Relaxed structures from a DFT study of the Al vacancy on La-terminated C15 Al2La(331)

They can include metastable forms and reference structures, such as a clean host or a free molecule. Learned potentials proposed many of the starting structures, and made any amorphous part.

A slab (Al68La33), relaxed in r2SCAN with the first 45 atoms held:
101
Lattice="8.6276 12.5356 0 -8.6276 12.5356 0 0 0 25" pbc="T T F"
Al 0 3.299 6.5
Al -4.314 9.567 6.5
Al -1.438 9.567 6.5
Al 1.438 9.567 6.5
Al 4.314 9.567 6.5
Al -2.876 15.834 6.5
Al 2.876 15.834 6.5
Al -1.438 22.102 6.5
Al 1.438 22.102 6.5
La 0 0 7.2
La -2.876 12.536 7.2
La 2.876 12.536 7.2
Al -2.876 7.257 7.433
Al 2.876 7.257 7.433
Al 0 19.793 7.433
La -5.752 14.515 7.666
La 0 14.515 7.666
La 5.752 14.515 7.666
Al -1.438 4.948 8.366
Al 1.438 4.948 8.366
Al -5.752 11.216 8.366
Al 0 11.216 8.366
Al 5.752 11.216 8.366
Al -4.314 17.484 8.366
Al -1.438 17.484 8.366
Al 1.438 17.484 8.366
Al 4.314 17.484 8.366
La 0 7.917 9.066
La -2.876 20.453 9.066
La 2.876 20.453 9.066
Al 0 2.639 9.299
Al -2.876 15.175 9.299
Al 2.876 15.175 9.299
La -2.876 9.896 9.532
La 2.876 9.896 9.532
La 0 22.432 9.532
Al -2.876 6.598 10.232
Al 2.876 6.598 10.232
Al -7.19 12.865 10.232
Al -4.314 12.865 10.232
Al -1.438 12.865 10.232
Al 1.438 12.865 10.232
Al 4.314 12.866 10.232
Al 7.19 12.866 10.232
Al 0 19.133 10.232
La -5.753 15.823 10.895
La 0 15.813 10.877
La 5.753 15.823 10.895
Al -5.751 10.557 11.175
Al 0 10.553 11.184
Al 5.752 10.557 11.175
La 0 5.334 11.411
La -2.858 17.875 11.425
La 2.858 17.875 11.425
Al 0 2.019 12.063
Al -2.866 14.548 12.058
Al 2.866 14.549 12.058
Al -4.323 8.259 12.173
Al -1.424 8.258 12.182
Al 1.425 8.259 12.183
Al 4.323 8.259 12.173
Al -1.442 20.806 12.187
Al 1.442 20.806 12.187
La -2.871 11.212 12.745
La 2.871 11.212 12.745
La 0 23.765 12.73
Al -2.87 5.992 13.046
Al 2.871 5.992 13.046
Al 0 18.494 13.117
La -5.75 13.324 13.19
La 0 13.312 13.204
La 5.751 13.325 13.19
Al -1.443 3.687 13.937
Al 1.444 3.687 13.937
Al -1.419 16.189 13.87
Al 1.419 16.189 13.87
Al 0 9.949 14.044
Al -5.76 9.965 14.031
Al 5.76 9.965 14.031
Al -4.314 16.215 13.952
Al 4.315 16.215 13.952
La -2.911 19.076 14.704
La 2.913 19.077 14.704
Al 0 1.385 14.826
La 0 6.504 14.821
Al -2.883 13.909 14.844
Al 2.883 13.91 14.844
La -2.895 8.709 15.143
La 2.896 8.71 15.143
La 0 21.341 15.144
Al -2.895 5.305 15.685
Al 2.895 5.306 15.685
Al -7.194 11.742 15.721
Al -4.325 11.733 15.718
Al -1.455 11.713 15.731
Al 1.454 11.713 15.731
Al 4.324 11.734 15.718
Al 7.194 11.742 15.721
La -0.001 14.535 16.357
La -5.754 14.696 16.44
La 5.756 14.696 16.44

A slab (Al68La33), relaxed in r2SCAN with the first 45 atoms held:
101
Lattice="8.6276 12.5356 0 -8.6276 12.5356 0 0 0 25" pbc="T T F"
Al 0 3.299 6.5
Al -4.314 9.567 6.5
Al -1.438 9.567 6.5
Al 1.438 9.567 6.5
Al 4.314 9.567 6.5
Al -2.876 15.834 6.5
Al 2.876 15.834 6.5
Al -1.438 22.102 6.5
Al 1.438 22.102 6.5
La 0 0 7.2
La -2.876 12.536 7.2
La 2.876 12.536 7.2
Al -2.876 7.257 7.433
Al 2.876 7.257 7.433
Al 0 19.793 7.433
La -5.752 14.515 7.666
La 0 14.515 7.666
La 5.752 14.515 7.666
Al -1.438 4.948 8.366
Al 1.438 4.948 8.366
Al -5.752 11.216 8.366
Al 0 11.216 8.366
Al 5.752 11.216 8.366
Al -4.314 17.484 8.366
Al -1.438 17.484 8.366
Al 1.438 17.484 8.366
Al 4.314 17.484 8.366
La 0 7.917 9.066
La -2.876 20.453 9.066
La 2.876 20.453 9.066
Al 0 2.639 9.299
Al -2.876 15.175 9.299
Al 2.876 15.175 9.299
La -2.876 9.896 9.532
La 2.876 9.896 9.532
La 0 22.432 9.532
Al -2.876 6.598 10.232
Al 2.876 6.598 10.232
Al -7.19 12.865 10.232
Al -4.314 12.865 10.232
Al -1.438 12.865 10.232
Al 1.438 12.865 10.232
Al 4.314 12.866 10.232
Al 7.19 12.866 10.232
Al 0 19.133 10.232
La -5.74 15.812 10.907
La 0.004 15.816 10.901
La 5.754 15.823 10.898
Al -5.741 10.569 11.2
Al -0.014 10.561 11.176
Al 5.739 10.552 11.178
La 0.001 5.338 11.409
La -2.873 17.865 11.41
La 2.875 17.879 11.403
Al 0.017 2.025 12.051
Al -2.886 14.533 12.085
Al 2.894 14.572 12.057
Al -4.321 8.272 12.157
Al -1.429 8.276 12.18
Al 1.433 8.255 12.183
Al 4.318 8.256 12.179
Al -1.454 20.792 12.173
Al 1.441 20.807 12.191
La 2.878 11.227 12.732
La -0.024 23.754 12.716
La -2.845 11.23 12.836
Al -2.869 6.013 13.044
Al 2.886 5.986 13.05
Al 0.003 18.536 13.051
La 5.746 13.344 13.169
La 0.025 13.373 13.156
La -5.774 13.283 13.295
Al -1.444 3.708 13.934
Al 1.443 3.685 13.931
Al -4.321 16.22 13.919
Al 1.443 16.245 13.932
Al 4.324 16.246 13.933
Al 0.028 9.962 14.012
Al 5.734 9.977 14.029
Al -1.424 16.214 13.963
Al -5.827 9.927 14.053
Al -0.047 1.43 14.805
La 0.004 6.513 14.821
Al 2.9 13.947 14.816
La -2.884 19.028 14.813
La 2.879 19.071 14.813
Al -2.8 13.935 14.909
La -2.909 8.705 15.098
La 2.887 8.721 15.146
La -0.053 21.24 15.161
Al -2.877 5.335 15.687
Al 2.869 5.294 15.696
Al 7.114 11.742 15.721
Al -7.405 11.759 15.705
Al -1.208 11.778 15.695
Al 1.521 11.781 15.72
Al 4.317 11.756 15.713
Al 0.011 17.857 15.688
La -5.747 14.744 16.414
La 5.734 14.726 16.44
La 0.076 14.729 16.469
